Relaxed surfaces of Cs2PtAs2 (Cmcm)

Miller indices refer to the conventional cell with roughly a = 7.0 Å, b = 15.2 Å, c = 6.4 Å. A slab's termination, or an adsorbate's site, needn't be the most stable one. Unless it was free, the lattice is the bulk crystal's, which may come from another functional.

A (010) slab (8 As, 8 Cs and 4 Pt atoms), relaxed in r2SCAN:
20
Lattice="6.5231 0 0 0 7.0419 0 0 0 30.0677" pbc="T T F"
Cs 4.892 0 8.273
As 1.631 1.206 9.791
As 1.631 5.836 9.791
Cs 4.892 3.521 10.079
Pt 3.267 0 11.273
Pt 6.517 0 11.273
Cs 1.631 3.521 12.576
As 4.892 1.208 12.767
As 4.892 5.834 12.767
Cs 1.631 0 14.372
Cs 4.892 3.521 15.696
As 1.631 2.313 17.3
As 1.631 4.729 17.3
Cs 4.892 0 17.492
Pt 0.006 3.521 18.794
Pt 3.256 3.521 18.794
Cs 1.631 0 19.989
As 4.892 2.315 20.277
As 4.892 4.727 20.277
Cs 1.631 3.521 21.794

A (110) slab (8 As, 8 Cs and 4 Pt atoms), relaxed in r2SCAN with the first 6 atoms held:
20
Lattice="6.5231 0 0 0 8.2878 0 0 0 28.0294" pbc="T T F"
Cs 1.631 0.192 12.141
As 4.892 2.167 12.548
Cs 4.892 5.66 13.465
Cs 1.631 3.315 14.565
As 1.631 6.808 15.482
Cs 4.892 0.495 15.888
Cs 1.631 0.783 8.422
As 1.631 4.065 9.207
Cs 4.892 5.584 9.216
As 4.892 1.32 10.253
Pt 0.017 3.104 10.909
Pt 3.245 3.104 10.909
As 1.631 4.931 11.443
As 4.892 4.044 16.587
Pt 3.278 5.87 17.12
Pt 6.506 5.87 17.12
As 1.631 7.655 17.777
Cs 1.631 3.391 18.814
As 4.892 4.91 18.822
Cs 4.892 8.192 19.608

A (100) slab (12 As, 12 Cs and 6 Pt atoms), relaxed in r2SCAN:
30
Lattice="6.5231 0 0 0 15.0054 0 0 0 25.836" pbc="T T F"
As 1.631 1.272 8.23
As 4.892 13.734 8.23
Cs 4.892 2.671 8.357
Cs 1.631 12.334 8.357
Pt 0 0 9.638
Pt 3.262 0 9.638
Cs 1.631 5.807 9.713
Cs 4.892 9.198 9.713
As 1.631 1.607 10.639
As 4.892 13.398 10.639
As 4.892 6.038 11.697
As 1.631 8.968 11.697
Cs 4.892 1.384 12.918
Cs 1.631 4.214 12.918
Pt 0 7.503 12.918
Pt 3.262 7.503 12.918
Cs 4.892 10.791 12.918
Cs 1.631 13.621 12.918
As 4.892 6.038 14.139
As 1.631 8.968 14.139
As 1.631 1.607 15.197
As 4.892 13.398 15.197
Cs 1.631 5.807 16.123
Cs 4.892 9.198 16.123
Pt 0 0 16.198
Pt 3.262 0 16.198
Cs 4.892 2.671 17.479
Cs 1.631 12.334 17.479
As 1.631 1.272 17.606
As 4.892 13.734 17.606

A (130) slab (12 As, 12 Cs and 6 Pt atoms), relaxed in r2SCAN with the first 13 atoms held:
30
Lattice="6.5231 0 0 0 12.9562 0 0 0 30.1515" pbc="T T F"
Cs 4.892 6.058 12.841
As 4.892 11.61 13.188
As 1.631 4.138 13.459
Cs 1.631 9.691 13.806
Cs 1.631 0.646 14.379
As 1.631 6.107 14.857
Pt 0 4.267 15.362
Pt 3.262 4.267 15.362
As 4.892 2.427 15.868
Cs 4.892 7.887 16.346
Cs 4.892 11.799 16.919
As 4.892 4.395 17.266
As 1.631 9.879 17.537
Cs 4.892 9.708 8.316
Cs 4.892 0.592 8.977
As 1.631 11.217 9.353
Cs 1.631 7.791 10.642
As 1.631 0.252 10.725
Pt 3.286 11.424 11.26
Pt 6.498 11.424 11.26
As 4.892 9.566 11.859
Cs 4.892 2.221 12.451
Cs 1.631 2.457 18.057
Cs 1.631 6.5 18.682
As 1.631 11.665 19.184
Pt 3.357 9.866 19.302
Pt 6.428 9.866 19.302
As 4.892 8.128 20.223
As 4.892 10.317 21.22
Cs 1.631 9.518 22.365
